Relaxed point defects in Al2ZnGeN4 (Pmn21)

Each is one defect in a periodic cell, named by the atoms that it adds and removes. Nearby atoms may have rearranged, and its site needn't be the most stable one. Unless it was free, the lattice is the bulk crystal's, which may come from another functional.

One interstitial N atom (Al16Ge8N33Zn8, charge -3), loosely relaxed in r2SCAN:
65
Lattice="6.3178 5.4027 -5.0973 6.3178 -5.4027 -5.0973 -6.3178 5.4027 -5.0973" pbc="T T T"
N 6.322 4.587 -13.211
Al 4.765 3.577 -12.729
Al 7.907 3.712 -12.671
N 1.75 3.402 -11.053
N 6.354 1.131 -10.885
N 4.591 3.579 -10.863
N 8.005 3.622 -10.809
N 3.213 6.245 -10.751
N 1.632 8.865 -10.82
N 3.167 0.807 -10.702
N 9.5 0.881 -10.698
Al 4.748 1.814 -10.266
Al 1.606 1.773 -10.242
Al 7.915 1.827 -10.238
Zn 6.262 4.484 -10.202
Zn 0.027 9.857 -10.161
Ge 2.979 4.498 -10.102
Al 1.552 6.95 -10.066
N 1.217 5.18 -9.183
N 9.521 -1.066 -8.37
N 4.846 1.835 -8.392
N 7.845 1.827 -8.357
N 1.474 1.919 -8.361
N -1.407 7.219 -8.354
N 3.164 -0.946 -8.253
N -1.519 1.834 -8.327
N 6.337 -0.904 -8.218
N 3.337 4.323 -8.242
N 1.564 7.437 -8.206
N 6.377 4.504 -8.14
Al 7.931 -1.848 -7.766
Ge 6.329 0.918 -7.758
Al 1.511 3.801 -7.793
Ge 0.136 6.211 -7.759
Al 4.748 -1.799 -7.707
Zn 9.476 0.835 -7.652
Ge 0.002 1 -7.655
Zn 3.161 1 -7.668
Zn -3.087 6.293 -7.655
Zn 3.155 6.284 -7.66
Al 4.837 3.547 -7.636
Al 7.9 3.543 -7.605
Al -1.713 3.511 -7.491
N -0.224 4.416 -7.419
N 6.262 1.119 -5.946
N 6.326 -4.405 -5.762
N 4.635 -1.858 -5.795
N 0.014 1.052 -5.776
N 1.755 3.539 -5.796
N 4.695 3.562 -5.761
N 3.181 0.875 -5.601
N -1.829 3.433 -5.602
Zn 6.324 -0.949 -5.343
Zn -0.04 4.497 -5.339
Al 4.749 -3.607 -5.107
Ge 3.182 -0.916 -5.062
Al -1.598 1.722 -5.055
Al 1.605 1.814 -5.146
Al 4.766 1.805 -5.132
Ge 3.192 4.462 -5.143
Ge -3.241 4.413 -5.032
N 1.512 1.78 -3.272
N 3.136 -1.058 -3.191
N -1.45 1.813 -3.185
Ge 0.037 0.897 -2.544

One interstitial N atom (Al16Ge8N33Zn8, charge +2, atomic moments summing to 0.7 μB), loosely relaxed in r2SCAN:
65
Lattice="6.3178 5.4027 -5.0973 6.3178 -5.4027 -5.0973 -6.3178 5.4027 -5.0973" pbc="T T T"
N 6.23 4.444 -13.241
Al 4.645 3.537 -12.754
Al 7.866 3.58 -12.747
N 1.653 3.652 -10.977
N 6.296 1.042 -10.878
N 4.599 3.552 -10.873
N 7.968 3.557 -10.872
N 1.643 8.969 -10.859
N 3.161 0.859 -10.734
N 9.467 0.872 -10.702
N 3.135 6.293 -10.713
Al 1.625 1.863 -10.589
Al 4.715 1.798 -10.209
Al 7.883 1.797 -10.212
Zn 6.288 4.421 -10.156
Ge 3.134 4.498 -10.233
Al 1.552 7.209 -10.209
N 1.581 2.292 -8.652
N 3.149 -1.08 -8.331
N 9.451 -1.016 -8.349
N -1.458 1.835 -8.314
N 4.816 1.843 -8.324
N 7.789 1.852 -8.332
N 3.157 4.408 -8.344
N -1.531 7.23 -8.341
N 1.456 7.243 -8.326
N 6.271 -0.85 -8.184
N -0.057 4.58 -8.166
N 1.519 1.226 -8.079
N 6.297 4.516 -8.141
Al 7.851 -1.749 -7.741
Ge 6.323 0.941 -7.657
Zn 9.419 0.912 -7.667
Al 4.722 3.602 -7.654
Ge -0.046 6.376 -7.651
Al 4.744 -1.824 -7.646
Al -1.591 3.605 -7.642
Al 7.873 3.597 -7.644
Al 1.55 3.918 -7.593
Zn 3.144 6.363 -7.641
Ge -0.314 0.709 -7.46
Zn 3.431 0.706 -7.54
N 6.32 -4.366 -5.79
N 4.627 -1.851 -5.763
N 6.293 1.041 -5.787
N -1.7 3.558 -5.771
N 1.65 3.557 -5.789
N 4.618 3.559 -5.782
N -0.069 0.999 -5.684
N 3.134 0.858 -5.585
Al 4.737 -3.611 -5.117
Ge 3.133 -0.963 -5.087
Zn 6.29 -0.886 -5.133
Al -1.647 1.827 -5.065
Al 1.553 1.798 -5.108
Al 4.724 1.81 -5.115
Ge -3.188 4.466 -5.114
Zn -0.049 4.513 -5.117
Ge 3.153 4.476 -5.112
Zn 6.295 4.503 -5.12
N 3.14 -1.062 -3.223
N -1.513 1.838 -3.207
N 1.457 1.848 -3.215
Ge -0.036 0.911 -2.579
Zn 3.15 0.862 -2.618

One interstitial N atom (Al16Ge8N33Zn8, charge -2, atomic moments summing to 0.7 μB), relaxed in r2SCAN:
65
Lattice="6.3178 5.4027 -5.0973 6.3178 -5.4027 -5.0973 -6.3178 5.4027 -5.0973" pbc="T T T"
N 6.333 4.585 -13.226
Al 4.781 3.581 -12.758
Al 7.921 3.717 -12.689
N 1.756 3.45 -11.01
N 6.363 1.098 -10.878
N 4.645 3.559 -10.885
N 8.01 3.614 -10.824
N 1.648 8.873 -10.831
N 3.17 0.823 -10.71
N 9.5 0.873 -10.714
N 3.168 6.219 -10.702
Al 4.759 1.795 -10.26
Al 1.606 1.784 -10.233
Al 7.927 1.825 -10.24
Ge 3.111 4.433 -10.154
Zn 6.3 4.494 -10.199
Zn 0.032 9.869 -10.176
Al 1.533 7.005 -10.067
N 1.031 5.153 -9.02
N 9.523 -1.062 -8.36
N 4.851 1.84 -8.388
N 7.844 1.831 -8.358
N 1.474 1.912 -8.353
N 3.18 -0.944 -8.273
N -1.532 1.807 -8.333
N 3.316 4.323 -8.288
N -1.419 7.222 -8.35
N 6.342 -0.9 -8.213
N 1.565 7.442 -8.216
N 6.366 4.514 -8.144
Ge 6.333 0.925 -7.75
Al 1.536 3.761 -7.75
Al 4.749 -1.799 -7.7
Al 7.937 -1.84 -7.746
Ge 0.001 0.991 -7.657
Zn 3.166 0.992 -7.669
Zn -3.1 6.296 -7.664
Ge 0.112 6.259 -7.721
Zn 3.149 6.288 -7.676
Zn 9.458 0.833 -7.637
Al 4.824 3.559 -7.646
Al 7.891 3.553 -7.617
Al -1.752 3.478 -7.535
N -0.24 4.386 -7.425
N 6.277 1.099 -5.93
N 6.333 -4.391 -5.768
N 4.638 -1.86 -5.795
N 0.003 1.051 -5.777
N 1.752 3.547 -5.792
N 4.694 3.561 -5.769
N 3.178 0.878 -5.605
N -1.8 3.449 -5.646
Zn 6.328 -0.941 -5.359
Zn -0.02 4.486 -5.273
Al 4.745 -3.614 -5.117
Ge 3.182 -0.915 -5.076
Al -1.605 1.727 -5.058
Al 1.6 1.813 -5.141
Al 4.765 1.8 -5.134
Ge 3.198 4.466 -5.134
Ge -3.225 4.429 -5.048
N 1.509 1.796 -3.264
N 3.125 -1.05 -3.207
N -1.455 1.819 -3.193
Ge 0.033 0.908 -2.548

One interstitial Zn atom (Al16Ge8N32Zn9, charge +1, atomic moments summing to 0.7 μB), loosely relaxed in r2SCAN:
65
Lattice="6.3178 5.4027 -5.0973 6.3178 -5.4027 -5.0973 -6.3178 5.4027 -5.0973" pbc="T T T"
N 6.318 4.503 -13.241
Al 4.755 3.572 -12.726
Al 7.882 3.572 -12.726
Zn 3.152 6.282 -12.73
N 1.786 3.475 -10.974
N 4.661 3.543 -10.852
N 7.976 3.543 -10.852
N 1.668 8.932 -10.865
N 6.319 1.046 -10.813
N 3.183 0.823 -10.705
N 9.455 0.824 -10.704
N 3.148 6.236 -10.686
Al 1.622 1.73 -10.266
Al 4.728 1.792 -10.203
Al 7.909 1.793 -10.203
Ge 3.167 4.433 -10.192
Zn 6.318 4.461 -10.184
Al 1.581 7.181 -10.195
Zn 0 9.85 -10.192
Zn 0.004 3.272 -9.186
N 3.11 -1.03 -8.306
N 9.526 -1.03 -8.305
N 4.798 1.842 -8.333
N 7.838 1.841 -8.333
N -1.462 1.87 -8.319
N 1.462 1.87 -8.319
N 3.16 4.346 -8.305
N -1.475 7.215 -8.309
N 1.476 7.216 -8.309
N 6.318 -0.883 -8.09
N 6.318 4.494 -8.146
Al 4.683 -1.855 -7.744
Al 7.953 -1.856 -7.742
Ge 6.318 0.992 -7.732
N 0.002 4.48 -7.694
Zn 3.149 6.278 -7.655
Ge 0 0.879 -7.617
Zn 3.167 0.879 -7.633
Al 4.747 3.588 -7.647
Al 7.89 3.588 -7.647
Ge 0.001 6.326 -7.594
Al -1.683 3.595 -7.462
Al 1.686 3.595 -7.46
N 4.531 -1.928 -5.879
N 6.318 -4.436 -5.769
Zn 6.316 -0.827 -5.834
N 0.001 1.007 -5.761
N 6.318 1.109 -5.846
N 4.65 3.53 -5.768
N 3.171 0.833 -5.589
N -1.719 3.5 -5.629
N 1.721 3.5 -5.627
Al 4.697 -3.671 -5.168
Ge 3.152 -0.969 -5.095
Al -1.591 1.729 -5.073
Al 1.592 1.729 -5.072
Al 4.738 1.779 -5.097
Ge -3.204 4.448 -5.062
Ge 3.206 4.449 -5.061
Zn 0.001 4.482 -5.145
N 3.16 -1.057 -3.208
N -1.483 1.78 -3.213
N 1.484 1.78 -3.212
Zn 3.17 0.875 -2.558
Ge 0.001 0.882 -2.543

One interstitial Al atom (Al17Ge8N32Zn8, charge +3), loosely relaxed in r2SCAN:
65
Lattice="6.3178 5.4027 -5.0973 6.3178 -5.4027 -5.0973 -6.3178 5.4027 -5.0973" pbc="T T T"
N 6.318 4.512 -13.232
Al 4.744 3.582 -12.734
Al 7.893 3.582 -12.734
N 6.319 0.992 -10.895
N 4.611 3.548 -10.86
N 8.026 3.549 -10.86
N 1.692 8.995 -10.85
N 1.584 3.498 -10.771
N 3.258 0.796 -10.726
N 9.381 0.796 -10.725
N 3.148 6.252 -10.698
Al 1.736 1.636 -10.293
Al 4.763 1.796 -10.23
Al 7.875 1.796 -10.23
Ge 3.148 4.455 -10.157
Zn 6.318 4.461 -10.178
Al 1.6 7.245 -10.2
Zn 0.001 9.877 -10.178
Al 0.003 2.993 -9.354
N -1.385 1.923 -8.401
N 1.39 1.922 -8.401
N 4.802 1.883 -8.354
N 7.836 1.883 -8.354
N 3.157 -1.023 -8.273
N 9.48 -1.023 -8.272
N 3.159 4.374 -8.294
N -1.475 7.23 -8.326
N 1.478 7.23 -8.326
N 6.319 -0.836 -8.051
N 0.002 4.427 -8.116
N 6.319 4.542 -8.117
Al 4.729 -1.825 -7.653
Al 7.908 -1.825 -7.652
Ge 6.319 1.046 -7.741
Ge 0.001 6.302 -7.681
Zn 3.128 6.294 -7.677
Ge 0.001 0.867 -7.594
Zn 3.194 0.901 -7.639
Zn 9.441 0.9 -7.637
Al 4.744 3.627 -7.637
Al 7.894 3.627 -7.637
Al -1.66 3.623 -7.515
Al 1.664 3.623 -7.514
N 6.318 1.229 -5.854
N 4.629 3.593 -5.753
N 6.319 -4.316 -5.704
N 4.735 -1.903 -5.677
Zn 6.316 -0.631 -5.744
N 0.002 1 -5.747
N -1.663 3.506 -5.682
N 1.665 3.507 -5.681
N 3.172 0.849 -5.6
Al 4.584 -3.764 -5.195
Ge 3.171 -0.948 -5.061
Al -1.581 1.747 -5.057
Al 1.584 1.747 -5.057
Al 4.719 1.843 -5.103
Zn 0.001 4.486 -5.075
Ge -3.136 4.432 -5.049
Ge 3.139 4.432 -5.049
N 3.161 -1.029 -3.197
N -1.49 1.826 -3.174
N 1.492 1.826 -3.174
Zn 3.192 0.891 -2.581
Ge 0.001 0.929 -2.522

One interstitial Al atom (Al17Ge8N32Zn8, charge +2, atomic moments summing to 0.6 μB), loosely relaxed in r2SCAN:
65
Lattice="6.3178 5.4027 -5.0973 6.3178 -5.4027 -5.0973 -6.3178 5.4027 -5.0973" pbc="T T T"
N 6.319 4.513 -13.234
Al 4.745 3.582 -12.729
Al 7.893 3.582 -12.729
N 6.319 0.999 -10.893
N 4.624 3.552 -10.859
N 8.014 3.552 -10.859
N 1.6 3.482 -10.784
N 1.691 8.99 -10.85
N 3.263 0.796 -10.731
N 9.376 0.797 -10.731
N 3.153 6.259 -10.699
Al 1.738 1.632 -10.295
Al 4.764 1.801 -10.232
Al 7.874 1.801 -10.231
Ge 3.146 4.452 -10.163
Zn 6.319 4.462 -10.175
Al 1.601 7.24 -10.202
Zn 0.001 9.875 -10.179
Al 0.003 3.024 -9.357
N -1.384 1.928 -8.406
N 1.387 1.928 -8.406
N 4.797 1.881 -8.359
N 7.84 1.881 -8.359
N 3.155 -1.025 -8.271
N 9.482 -1.025 -8.271
N 3.163 4.373 -8.291
N -1.475 7.235 -8.329
N 1.477 7.235 -8.329
N 0.002 4.417 -8.067
N 6.319 4.538 -8.116
N 6.319 -0.84 -8.045
Ge 6.319 1.046 -7.746
Ge 0.001 6.297 -7.682
Zn 3.129 6.298 -7.679
Al 4.726 -1.831 -7.647
Al 7.911 -1.831 -7.646
Ge 0.001 0.871 -7.6
Zn 3.186 0.904 -7.64
Zn 9.451 0.903 -7.639
Al 4.745 3.621 -7.634
Al 7.893 3.621 -7.634
Al -1.665 3.62 -7.507
Al 1.668 3.62 -7.506
N 6.319 1.245 -5.868
N 0.002 1.003 -5.754
N 4.629 3.588 -5.752
N 6.319 -4.323 -5.705
N 4.718 -1.92 -5.689
Zn 6.317 -0.625 -5.728
N -1.663 3.507 -5.676
N 1.667 3.507 -5.675
N 3.167 0.857 -5.602
Al 4.583 -3.769 -5.197
Ge 3.173 -0.951 -5.065
Al -1.58 1.748 -5.061
Al 1.582 1.748 -5.06
Al 4.719 1.838 -5.105
Zn 0.002 4.491 -5.073
Ge -3.138 4.433 -5.047
Ge 3.141 4.434 -5.046
N 3.157 -1.03 -3.193
N -1.486 1.823 -3.182
N 1.488 1.824 -3.182
Zn 3.191 0.895 -2.582
Ge 0.001 0.926 -2.522

One interstitial Ge atom (Al16Ge9N32Zn8, charge +4), loosely relaxed in r2SCAN:
65
Lattice="6.3178 5.4027 -5.0973 6.3178 -5.4027 -5.0973 -6.3178 5.4027 -5.0973" pbc="T T T"
N 6.295 4.56 -13.289
Al 7.821 3.614 -12.761
Al 4.705 3.671 -12.762
N 6.307 1.023 -10.889
N 1.653 3.591 -10.921
N 4.612 3.608 -10.897
N 7.915 3.57 -10.891
N 1.607 8.963 -10.881
N 3.11 6.286 -10.752
N 9.452 0.904 -10.747
N 3.126 0.89 -10.444
Al 7.888 1.804 -10.275
Al 1.478 1.861 -10.335
Al 4.775 1.87 -10.336
Ge 3.131 4.499 -10.226
Zn 6.265 4.532 -10.22
Al 1.56 7.204 -10.219
Zn 0.078 4.446 -10.121
N 3.132 -0.962 -8.352
N 9.439 -1.001 -8.354
Ge 3.097 0.945 -8.383
N 4.774 1.842 -8.364
N -1.47 1.879 -8.37
N 1.488 1.854 -8.366
N 7.833 1.9 -8.392
N 3.122 4.366 -8.358
N -1.499 7.287 -8.26
N 1.464 7.275 -8.348
N 6.24 -0.842 -8.155
N -0.016 4.545 -8.152
N 6.283 4.513 -8.182
Al 4.719 -1.948 -7.774
Ge 6.428 0.985 -7.763
Al 7.871 -1.777 -7.698
Ge -0.049 0.925 -7.661
Zn 9.494 0.918 -7.69
Al -1.581 3.608 -7.672
Al 7.841 3.621 -7.652
Al 4.695 3.661 -7.656
Ge 0.001 6.35 -7.66
Zn 3.113 6.289 -7.686
Al 1.566 3.653 -7.641
Zn 4.641 0.063 -6.497
N 6.266 -4.349 -5.838
N 4.573 -1.807 -5.816
N -0.013 1.046 -5.813
N 6.253 1.077 -5.828
N -1.687 3.55 -5.791
N 1.645 3.584 -5.781
N 4.606 3.624 -5.791
N 3.152 0.88 -5.552
Al -1.616 1.766 -5.175
Ge -3.193 4.399 -5.221
Al 4.7 -3.601 -5.147
Al 1.539 1.837 -5.144
Zn -0.03 4.502 -5.144
Ge 3.116 4.521 -5.122
Zn 6.277 4.552 -5.128
Ge 3.001 -0.981 -5.009
Al 4.722 1.978 -5.007
N -1.53 1.771 -3.303
N 3.122 -1.016 -3.165
N 1.444 1.856 -3.245
Zn 3.129 0.949 -2.735
Ge -0.034 0.907 -2.607

One interstitial Ge atom (Al16Ge9N32Zn8, charge +2), loosely relaxed in r2SCAN:
65
Lattice="6.3178 5.4027 -5.0973 6.3178 -5.4027 -5.0973 -6.3178 5.4027 -5.0973" pbc="T T T"
N 6.319 4.508 -13.247
Al 4.761 3.569 -12.723
Al 7.876 3.568 -12.721
N 1.818 3.488 -11.013
N 4.675 3.537 -10.85
N 1.663 8.928 -10.868
N 6.318 1.023 -10.822
N 7.965 3.537 -10.849
N 3.188 0.82 -10.705
N 9.443 0.817 -10.712
N 3.157 6.24 -10.691
Al 1.641 1.741 -10.304
Al 4.733 1.786 -10.204
Al 7.902 1.787 -10.204
Ge 3.183 4.435 -10.207
Zn 6.319 4.46 -10.178
Al 1.581 7.176 -10.198
Ge -0.015 3.258 -9.157
N 3.092 -1.016 -8.298
N 9.548 -1.012 -8.306
N 4.802 1.844 -8.332
N 7.835 1.845 -8.331
N -1.437 1.919 -8.325
N 1.448 1.903 -8.315
N 3.158 4.347 -8.314
N -1.476 7.209 -8.311
N 1.473 7.207 -8.311
N 6.32 -0.883 -8.1
N 6.317 4.504 -8.146
Al 4.669 -1.85 -7.763
Al 7.974 -1.852 -7.772
Ge 6.318 0.993 -7.728
Al 4.753 3.594 -7.653
Al 7.881 3.595 -7.65
N -0.008 4.444 -7.695
Zn 3.144 6.275 -7.664
Ge 0.003 0.863 -7.598
Zn 3.188 0.877 -7.622
Zn 9.45 0.879 -7.626
Ge -0.002 6.336 -7.594
Al -1.746 3.6 -7.396
Al 1.739 3.591 -7.41
N 4.515 -1.912 -5.899
Zn 6.338 -0.869 -5.918
N 6.318 -4.422 -5.764
N -0.001 1.013 -5.756
N 6.319 1.064 -5.828
N 4.656 3.524 -5.774
N 3.164 0.836 -5.59
N -1.726 3.506 -5.587
N 1.725 3.505 -5.597
Al 4.673 -3.674 -5.219
Ge 3.138 -0.967 -5.104
Al -1.592 1.727 -5.056
Al 1.593 1.726 -5.061
Al 4.739 1.772 -5.101
Zn 0.001 4.48 -5.12
Ge 3.225 4.451 -5.054
Zn 6.318 4.452 -5.1
Ge -3.226 4.454 -5.046
N 3.157 -1.053 -3.211
N -1.487 1.779 -3.201
N 1.487 1.778 -3.208
Zn 3.17 0.876 -2.56
Ge 0.002 0.888 -2.542

One interstitial Ge atom (Al16Ge9N32Zn8, charge +3, atomic moments summing to 0.8 μB), loosely relaxed in r2SCAN:
65
Lattice="6.3178 5.4027 -5.0973 6.3178 -5.4027 -5.0973 -6.3178 5.4027 -5.0973" pbc="T T T"
N 6.299 4.557 -13.289
Al 7.824 3.587 -12.786
Al 4.709 3.687 -12.759
N 6.323 1.012 -10.902
N 1.651 3.593 -10.91
N 4.609 3.629 -10.909
N 7.92 3.568 -10.898
N 1.581 8.946 -10.903
N 9.459 0.909 -10.752
N 3.106 6.291 -10.752
N 3.145 0.871 -10.476
Al 4.78 1.874 -10.372
Al 1.509 1.848 -10.319
Al 7.888 1.8 -10.268
Zn 0.043 4.461 -10.161
Ge 3.129 4.503 -10.223
Zn 6.267 4.537 -10.223
Al 1.536 7.194 -10.238
N 3.094 -1.098 -8.451
N 4.875 1.948 -8.475
N 9.442 -1.003 -8.364
N 1.514 1.843 -8.38
N -1.459 1.866 -8.377
N 7.84 1.879 -8.388
N 3.128 4.378 -8.354
N 1.451 7.246 -8.365
Ge 3.168 0.905 -8.307
N 6.251 -0.842 -8.178
N -0.014 4.527 -8.173
N 6.298 4.543 -8.187
N -1.483 7.299 -8.214
Al 4.706 -1.91 -7.787
Ge 6.385 0.99 -7.787
Al 7.867 -1.757 -7.687
Ge -0.018 0.929 -7.672
Zn 9.496 0.921 -7.694
Al -1.57 3.588 -7.671
Al 1.575 3.633 -7.657
Al 7.827 3.601 -7.657
Al 4.716 3.672 -7.678
Ge 0.007 6.325 -7.663
Zn 3.117 6.304 -7.695
Zn 4.487 0.156 -6.483
N 6.272 -4.341 -5.821
N 4.561 -1.777 -5.826
N -0.006 1.053 -5.816
N 6.212 1.069 -5.841
N -1.681 3.537 -5.807
N 1.649 3.578 -5.792
N 4.606 3.613 -5.799
N 3.138 0.888 -5.278
Al 4.705 -3.584 -5.154
Al -1.615 1.77 -5.169
Ge -3.205 4.379 -5.247
Al 1.53 1.847 -5.099
Zn -0.033 4.497 -5.148
Ge 3.118 4.521 -5.134
Zn 6.278 4.553 -5.131
Ge 2.993 -0.992 -4.963
Al 4.721 1.987 -4.955
N -1.522 1.785 -3.294
N 1.432 1.883 -3.207
N 3.123 -1.056 -3.126
Zn 3.124 0.939 -2.733
Ge -0.033 0.928 -2.589

One interstitial Ge atom (Al16Ge9N32Zn8, charge +1, atomic moments summing to 0.7 μB), loosely relaxed in r2SCAN:
65
Lattice="6.3178 5.4027 -5.0973 6.3178 -5.4027 -5.0973 -6.3178 5.4027 -5.0973" pbc="T T T"
N 6.318 4.498 -13.244
Al 4.759 3.573 -12.73
Al 7.878 3.573 -12.728
Zn 3.121 6.244 -12.702
N 1.829 3.447 -10.988
N 4.673 3.548 -10.857
N 7.967 3.549 -10.856
N 1.689 8.95 -10.859
N 6.318 1.029 -10.807
N 3.166 0.829 -10.696
N 9.466 0.826 -10.699
N 3.136 6.228 -10.663
Al 1.595 1.731 -10.197
Al 4.71 1.796 -10.226
Al 7.925 1.796 -10.225
Ge 3.176 4.425 -10.189
Zn 6.319 4.46 -10.177
Al 1.588 7.206 -10.192
Zn 0 9.842 -10.193
Ge -0.013 3.553 -9.388
N 4.771 1.858 -8.363
N 7.863 1.859 -8.362
N 3.122 -1.054 -8.298
N 9.519 -1.051 -8.306
N -1.526 1.799 -8.251
N 3.137 4.332 -8.3
N -1.471 7.203 -8.305
N 1.47 7.203 -8.303
N 1.528 1.794 -8.248
N 6.32 -0.865 -8.092
N 6.316 4.482 -8.138
Ge 6.317 1.066 -7.811
Al 4.681 -1.881 -7.73
Al 7.963 -1.886 -7.745
N -0.007 4.439 -7.693
Zn 3.196 0.84 -7.604
Ge 0 0.879 -7.612
Al 4.735 3.591 -7.641
Al 7.897 3.592 -7.638
Zn -3.15 6.267 -7.641
Ge -0.002 6.319 -7.584
Zn 3.15 6.266 -7.644
Al -1.703 3.515 -7.439
Al 1.694 3.513 -7.449
Zn 6.355 -0.627 -6.032
N 4.5 -1.956 -5.872
N 6.32 1.278 -5.928
N 6.318 -4.45 -5.755
N -0.001 0.997 -5.751
N 4.63 3.545 -5.765
N 3.185 0.823 -5.566
N -1.713 3.49 -5.608
N 1.712 3.488 -5.616
Al 4.718 -3.682 -5.103
Ge 3.145 -0.977 -5.086
Al -1.589 1.712 -5.059
Al 1.591 1.71 -5.065
Al 4.733 1.8 -5.096
Zn 0 4.465 -5.147
Ge 3.191 4.455 -5.057
Ge -3.191 4.459 -5.05
N 3.177 -1.069 -3.198
N -1.479 1.762 -3.203
N 1.48 1.758 -3.21
Ge 0.001 0.869 -2.521

N in place of one Zn atom (Al16Ge8N33Zn7, charge +1), loosely relaxed in r2SCAN:
64
Lattice="6.3178 5.4027 -5.0973 6.3178 -5.4027 -5.0973 -6.3178 5.4027 -5.0973" pbc="T T T"
N 6.32 4.542 -13.247
Al 4.735 3.635 -12.73
Al 7.905 3.634 -12.731
N 6.32 0.999 -10.876
N 1.81 3.515 -10.891
N 1.661 8.909 -10.855
N 4.689 3.546 -10.845
N 7.954 3.546 -10.846
N 3.158 0.855 -10.683
N 9.484 0.858 -10.683
N 3.182 6.272 -10.699
Al 1.579 1.804 -10.215
Al 4.74 1.782 -10.183
Al 7.901 1.783 -10.183
Ge 3.206 4.469 -10.197
Zn 6.32 4.517 -10.184
Al 1.654 7.186 -10.126
N 0.001 4.802 -10.009
N -0.001 4.716 -8.514
N 3.167 -1.035 -8.338
N 9.474 -1.033 -8.339
N 4.864 1.804 -8.261
N 7.776 1.805 -8.261
N -1.474 1.854 -8.334
N 1.479 1.854 -8.334
N 3.197 4.378 -8.322
N -1.519 7.279 -8.274
N 1.522 7.277 -8.275
N 6.321 -0.92 -8.135
N 6.32 4.528 -8.135
Ge 0.002 0.938 -7.654
Zn 3.151 0.892 -7.658
Zn 9.49 0.893 -7.658
Al -1.618 3.603 -7.738
Al 1.624 3.602 -7.739
Al 4.73 -1.817 -7.635
Al 7.913 -1.818 -7.636
Ge 6.32 0.836 -7.614
Al 4.764 3.586 -7.639
Al 7.876 3.587 -7.639
Zn 3.195 6.31 -7.628
Ge 0.001 6.452 -7.642
N 6.321 -4.37 -5.786
N 4.521 -1.878 -5.787
N 0.003 1.034 -5.785
N 4.662 3.508 -5.758
N -1.648 3.577 -5.846
N 1.655 3.578 -5.847
N 3.141 0.87 -5.602
N 6.318 0.784 -5.488
Al 4.747 -3.597 -5.117
Ge 3.116 -0.932 -5.098
Al -1.562 1.817 -5.129
Al 1.567 1.817 -5.13
Ge -3.155 4.454 -5.115
Zn 0.003 4.481 -5.096
Ge 3.161 4.457 -5.116
Zn 6.32 4.509 -5.098
Al 4.667 1.786 -5.029
N 3.125 -1.025 -3.223
N -1.48 1.848 -3.243
N 1.484 1.847 -3.245
Ge 0.002 0.935 -2.564
Zn 3.126 0.908 -2.531

N in place of one Zn atom (Al16Ge8N33Zn7, charge +3), loosely relaxed in r2SCAN:
64
Lattice="6.3178 5.4027 -5.0973 6.3178 -5.4027 -5.0973 -6.3178 5.4027 -5.0973" pbc="T T T"
N 6.318 4.52 -13.19
Al 4.709 3.619 -12.741
Al 7.927 3.619 -12.741
N 6.318 1.051 -10.937
N 4.514 3.548 -10.858
N 8.122 3.547 -10.859
N 1.649 8.913 -10.857
N 3.105 0.903 -10.676
N 9.53 0.903 -10.676
N 1.298 3.793 -10.738
N 3.184 6.305 -10.702
Al 1.506 1.779 -10.157
Al 4.709 1.791 -10.2
Al 7.927 1.791 -10.199
Zn 6.317 4.507 -10.206
Al 1.639 7.175 -10.164
Zn 0.001 9.877 -10.159
Ge 3.137 4.56 -10.136
N -0.002 4.554 -8.545
N 3.191 -1.028 -8.313
N 9.446 -1.028 -8.314
N -1.474 1.836 -8.303
N 1.473 1.836 -8.303
N 4.848 1.827 -8.285
N 7.787 1.827 -8.285
N 3.176 4.391 -8.299
N -1.512 7.262 -8.316
N 1.512 7.262 -8.315
N 6.318 -0.865 -8.24
N 6.318 4.535 -8.166
Al 4.796 -1.756 -7.692
Al 7.841 -1.756 -7.694
Zn 3.15 0.902 -7.659
Ge 6.318 0.873 -7.695
Zn 9.486 0.902 -7.658
Al -1.623 3.58 -7.708
Al 1.623 3.58 -7.711
Ge 0 6.412 -7.721
Ge 0 0.922 -7.606
Al 4.763 3.6 -7.646
Al 7.873 3.599 -7.646
Zn -3.181 6.332 -7.619
Zn 3.182 6.333 -7.619
N 6.317 -4.409 -5.774
N 4.67 3.511 -5.759
N -1.667 3.6 -5.826
N 1.667 3.6 -5.829
N 0 1.038 -5.739
N 5.025 -1.604 -5.636
N 6.318 0.628 -5.626
N 3.135 0.903 -5.605
Zn 0 4.524 -5.172
Al 4.811 -3.625 -5.059
N 6.318 -0.845 -5.139
Al -1.563 1.844 -5.094
Al 1.564 1.844 -5.095
Al 4.68 1.773 -5.067
Ge -3.176 4.475 -5.108
Ge 3.177 4.474 -5.108
Ge 3.181 -0.842 -5.04
N 3.143 -1.012 -3.203
N -1.48 1.883 -3.185
N 1.481 1.882 -3.186
Ge 0.001 0.929 -2.553
